Relaxed crystal structures

Li2InO2F (Pmmn), relaxed in r2SCAN:
{"group": "Pmmn", "origin": 2, "cell": {"a": 3.121, "b": 4.208, "c": 9.325}, "sites": [["Li", "2a", 0.25, 0.25, 0.0824], ["Li", "2a", 0.25, 0.25, 0.7938], ["In", "2a", 0.25, 0.25, 0.3916], ["O", "2b", 0.25, 0.75, 0.4356], ["O", "2b", 0.25, 0.75, 0.7637], ["F", "2b", 0.25, 0.75, 0.0778]]}

Li4HfO3F2 (Immm), relaxed in r2SCAN:
{"group": "Immm", "cell": {"a": 3.053, "b": 4.109, "c": 14.754}, "sites": [["Hf", "2a", 0, 0, 0], ["O", "2d", 0.5, 0, 0.5], ["O", "4j", 0.5, 0, 0.0965], ["Li", "4i", 0, 0, 0.3899], ["Li", "4i", 0, 0, 0.2037], ["F", "4j", 0.5, 0, 0.2959]]}

Li4TaO4F (C2/m), relaxed in r2SCAN:
{"group": "C2/m", "cell": {"a": 9.768, "b": 3.02, "c": 7.19, "beta": 120.93}, "sites": [["Ta", "2a", 0, 0, 0], ["F", "2c", 0, 0, 0.5], ["O", "4i", 0.5898, 0, 0.9081], ["O", "4i", 0.1917, 0, 0.2847], ["Li", "4i", 0.8045, 0, 0.2277], ["Li", "4i", 0.6155, 0, 0.4208]]}

Li2ThO3 (Cmmm), relaxed in r2SCAN:
{"group": "Cmmm", "cell": {"a": 4.606, "b": 9.642, "c": 3.673}, "sites": [["Th", "2a", 0, 0, 0], ["O", "2b", 0.5, 0, 0], ["O", "4j", 0, 0.1466, 0.5], ["Li", "4j", 0, 0.3405, 0.5]]}

Li3TaO4 (C2/m), relaxed in r2SCAN:
{"group": "C2/m", "cell": {"a": 9.821, "b": 3.041, "c": 5.113, "beta": 102.49}, "sites": [["Ta", "2a", 0, 0, 0], ["Li", "2d", 0, 0.5, 0.5], ["Li", "4i", 0.7486, 0, 0.2926], ["O", "4i", 0.6118, 0, 0.8905], ["O", "4i", 0.1201, 0, 0.3548]]}

Li4TaO4F (C2/m), relaxed in r2SCAN:
{"group": "C2/m", "cell": {"a": 9.755, "b": 3.024, "c": 12.548, "beta": 100.39}, "sites": [["Ta", "4i", 0.6027, 0, 0.2031], ["O", "4i", 0.2377, 0, 0.2481], ["O", "4i", 0.9668, 0, 0.158], ["O", "4i", 0.6499, 0, 0.0594], ["O", "4i", 0.553, 0, 0.3459], ["F", "4i", 0.8501, 0, 0.4511], ["Li", "2a", 0, 0, 0], ["Li", "4i", 0.292, 0, 0.0837], ["Li", "4i", 0.913, 0, 0.317], ["Li", "4i", 0.1967, 0, 0.4087], ["Li", "2d", 0, 0.5, 0.5]]}

Li3AlHfO5 (Cm), relaxed in r2SCAN:
{"group": "Cm", "cell": {"a": 9.887, "b": 2.984, "c": 7.223, "beta": 121.31}, "sites": [["Hf", "2a", 0, 0, 0], ["Al", "2a", 0.6129, 0, 0.4385], ["O", "2a", 0.6053, 0, 0.9263], ["O", "2a", 0.4234, 0, 0.1291], ["O", "2a", 0.192, 0, 0.3284], ["O", "2a", 0.7997, 0, 0.7095], ["O", "2a", 0.0221, 0, 0.5035], ["Li", "2a", 0.4058, 0, 0.5869], ["Li", "2a", 0.8171, 0, 0.2346], ["Li", "2a", 0.1944, 0, 0.8019]]}

Li2Mg2HfO5 (C2/m), relaxed in r2SCAN:
{"group": "C2/m", "cell": {"a": 9.992, "b": 3.067, "c": 7.387, "beta": 120.69}, "sites": [["Hf", "2a", 0, 0, 0], ["O", "2c", 0, 0, 0.5], ["O", "4i", 0.5925, 0, 0.9054], ["O", "4i", 0.1904, 0, 0.302], ["Li", "4i", 0.8056, 0, 0.2116], ["Mg", "4i", 0.6011, 0, 0.4195]]}
